Relaxed surfaces of Rb2Au3In (Pmma)

Miller indices refer to the conventional cell with roughly a = 5.5 Å, b = 6.7 Å, c = 8.9 Å. A slab's termination, or an adsorbate's site, needn't be the most stable one. Unless it was free, the lattice is the bulk crystal's, which may come from another functional.

A (001) slab (12 Au, 4 In and 8 Rb atoms), relaxed in r2SCAN:
24
Lattice="5.6275 0 0 0 6.8071 0 0 0 32.6414" pbc="T T F"
In 4.221 3.404 7.948
Rb 1.407 0 8.103
Au 4.221 1.44 9.806
Au 4.221 5.367 9.806
Rb 1.407 3.404 10.7
Au 0 0 11.781
Au 2.814 0 11.781
Rb 4.221 3.404 13
Au 1.407 1.42 13.784
Au 1.407 5.387 13.784
Rb 4.221 0 15.176
In 1.407 3.404 15.616
In 4.221 3.404 17.026
Rb 1.407 0 17.465
Au 4.221 1.42 18.858
Au 4.221 5.387 18.858
Rb 1.407 3.404 19.641
Au 0 0 20.86
Au 2.814 0 20.86
Rb 4.221 3.404 21.941
Au 1.407 1.44 22.836
Au 1.407 5.367 22.836
Rb 4.221 0 24.539
In 1.407 3.404 24.693

A (001) slab (24 Au, 8 In and 16 Rb atoms), relaxed in r2SCAN:
48
Lattice="5.6275 0 0 0 13.6141 0 0 0 34.0564" pbc="T T F"
Au 2.872 0 8.101
Au 5.57 0 8.101
Rb 4.221 3.228 8.783
Rb 4.221 10.386 8.783
Au 1.407 1.429 10.006
Au 1.407 12.186 10.006
Au 1.407 5.43 10.124
Au 1.407 8.184 10.124
Rb 4.221 0 11.353
Rb 4.221 6.807 11.38
In 1.407 3.344 11.853
In 1.407 10.27 11.853
In 4.221 3.445 13.2
In 4.221 10.169 13.2
Rb 1.407 0 13.624
Rb 1.407 6.807 13.667
Au 4.221 1.429 15
Au 4.221 12.185 15
Au 4.221 5.387 15.075
Au 4.221 8.227 15.075
Rb 1.407 3.405 15.847
Rb 1.407 10.209 15.847
Au 0.002 0 16.985
Au 2.812 0 16.985
Au 2.816 6.807 17.072
Au 5.626 6.807 17.072
Rb 4.221 3.402 18.21
Rb 4.221 10.212 18.21
Au 1.407 1.42 18.981
Au 1.407 12.194 18.981
Au 1.407 5.378 19.056
Au 1.407 8.236 19.056
Rb 4.221 0 20.39
Rb 4.221 6.807 20.432
In 1.407 3.362 20.856
In 1.407 10.252 20.856
In 4.221 3.463 22.203
In 4.221 10.151 22.203
Rb 1.407 0 22.676
Rb 1.407 6.807 22.704
Au 4.221 1.377 23.932
Au 4.221 12.237 23.932
Au 4.221 5.378 24.05
Au 4.221 8.236 24.05
Rb 1.407 3.579 25.273
Rb 1.407 10.036 25.273
Au 0.058 6.807 25.955
Au 2.756 6.807 25.955

A (101) slab (36 Au, 12 In and 24 Rb atoms), relaxed in r2SCAN:
72
Lattice="10.6809 0 0 0 13.6141 0 0 0 30.2492" pbc="T T F"
Au 0.054 0 8
Rb 3.66 0 8.242
Rb 9.221 3.22 8.415
Rb 9.221 10.394 8.415
Rb 3.866 6.807 8.488
In 5.238 3.399 9.692
In 5.238 10.215 9.692
Au 1.064 1.41 10.223
Au 0.995 5.423 10.229
Au 0.995 8.192 10.229
Au 1.064 12.204 10.223
Au 6.853 1.404 10.422
Au 6.871 5.398 10.413
Au 9.295 6.807 10.424
Au 6.871 8.216 10.413
Au 6.853 12.21 10.422
Au 9.305 0 10.467
In 2.581 3.43 11.098
In 2.581 10.184 11.098
Rb 4.112 0 12.072
Rb 9.505 3.408 12.147
Rb 9.505 10.206 12.147
Rb 4.137 6.807 12.16
Au 7.677 0 12.732
Au 7.623 6.807 12.747
Rb 6.02 3.4 13.327
Rb 0.655 6.807 13.323
Rb 6.02 10.214 13.327
Rb 0.694 0 13.366
In 2.256 3.408 14.283
In 2.256 10.206 14.283
Au 8.665 1.433 14.962
Au 8.663 5.378 14.978
Au 8.663 8.236 14.978
Au 8.665 12.181 14.962
Au 6.223 0 15.08
Au 6.244 6.807 15.17
Au 3.804 1.429 15.271
Au 3.802 5.374 15.287
Au 3.802 8.24 15.287
Au 3.804 12.185 15.271
In 10.21 3.399 15.966
In 10.21 10.215 15.966
Rb 1.131 0 16.927
Rb 6.447 3.407 16.922
Rb 1.092 6.807 16.883
Rb 6.447 10.207 16.922
Au 4.844 0 17.502
Au 4.79 6.807 17.517
Rb 8.33 0 18.089
Rb 2.962 3.399 18.103
Rb 2.962 10.215 18.103
Rb 8.355 6.807 18.177
In 9.885 3.377 19.152
In 9.885 10.237 19.152
Au 3.172 0 19.825
Au 5.596 1.409 19.836
Au 5.614 5.403 19.827
Au 3.162 6.807 19.782
Au 5.614 8.211 19.827
Au 5.596 12.205 19.836
Au 0.791 1.384 20.02
Au 0.722 5.397 20.026
Au 0.722 8.217 20.026
Au 0.791 12.23 20.02
In 7.229 3.408 20.557
In 7.229 10.206 20.557
Rb 8.601 0 21.761
Rb 3.246 3.587 21.834
Rb 3.246 10.027 21.834
Rb 8.807 6.807 22.007
Au 1.732 6.807 22.25

A (100) slab (24 Au, 8 In and 16 Rb atoms), relaxed in r2SCAN:
48
Lattice="9.0782 0 0 0 13.6141 0 0 0 27.155" pbc="T T F"
Au 8.977 0 8.065
Rb 5.546 0 8.927
Rb 8.255 3.334 8.987
Rb 8.255 10.28 8.987
Rb 5.475 6.807 9.113
Au 2.05 1.393 9.364
Au 2.054 5.419 9.428
Au 2.054 8.195 9.428
Au 2.05 12.221 9.364
In 3.792 3.392 9.516
In 3.792 10.222 9.516
Au 0.084 6.807 10.736
Au 0.112 0 10.837
Au 7.123 5.391 11.997
Au 7.123 8.223 11.997
Au 7.121 1.415 12.058
In 5.326 3.407 12.087
In 5.326 10.207 12.087
Au 7.121 12.199 12.058
Rb 3.423 0 12.222
Rb 1.143 3.395 12.206
Rb 3.352 6.807 12.243
Rb 1.143 10.219 12.206
Au 0.049 0 13.594
Au 9.029 6.807 13.561
Rb 5.726 0 14.912
Rb 7.936 3.412 14.949
Rb 5.655 6.807 14.933
Rb 7.936 10.202 14.949
In 3.753 3.4 15.068
Au 1.957 5.392 15.098
Au 1.957 8.222 15.098
In 3.753 10.214 15.068
Au 1.955 1.416 15.158
Au 1.955 12.198 15.158
Au 8.966 6.807 16.318
Au 8.994 0 16.42
In 5.286 3.415 17.639
In 5.286 10.199 17.639
Au 7.024 1.388 17.727
Au 7.024 12.226 17.727
Au 7.028 5.414 17.792
Au 7.028 8.2 17.792
Rb 3.603 0 18.042
Rb 0.823 3.473 18.168
Rb 3.533 6.807 18.228
Rb 0.823 10.141 18.168
Au 0.101 6.807 19.09

A (011) slab (12 Au, 4 In and 8 Rb atoms), relaxed in r2SCAN with the first 7 atoms held:
24
Lattice="5.6275 0 0 0 11.3468 0 0 0 26.4887" pbc="T T F"
In 4.221 9.191 11.484
Rb 4.221 1.373 13.093
Rb 1.407 7.078 13.069
Au 1.407 3.348 13.396
Au 4.221 8.903 14.17
Rb 4.221 5.173 14.497
Rb 1.407 10.878 14.473
Au 1.407 10.414 8.18
Rb 1.407 6.832 8.683
Rb 4.221 1.259 8.763
Au 4.221 4.759 8.788
In 1.407 10.328 10.829
Au 4.221 6.557 10.977
Au 1.407 1.654 11.109
Au 2.832 4.103 11.152
Au 5.609 4.103 11.152
In 1.407 3.054 16.131
Au 1.407 5.732 16.534
Au 0.014 8.119 16.508
Au 2.8 8.119 16.508
Au 4.221 10.535 16.521
In 4.221 1.857 16.778
Rb 4.221 5.405 18.374
Rb 1.407 10.844 18.431
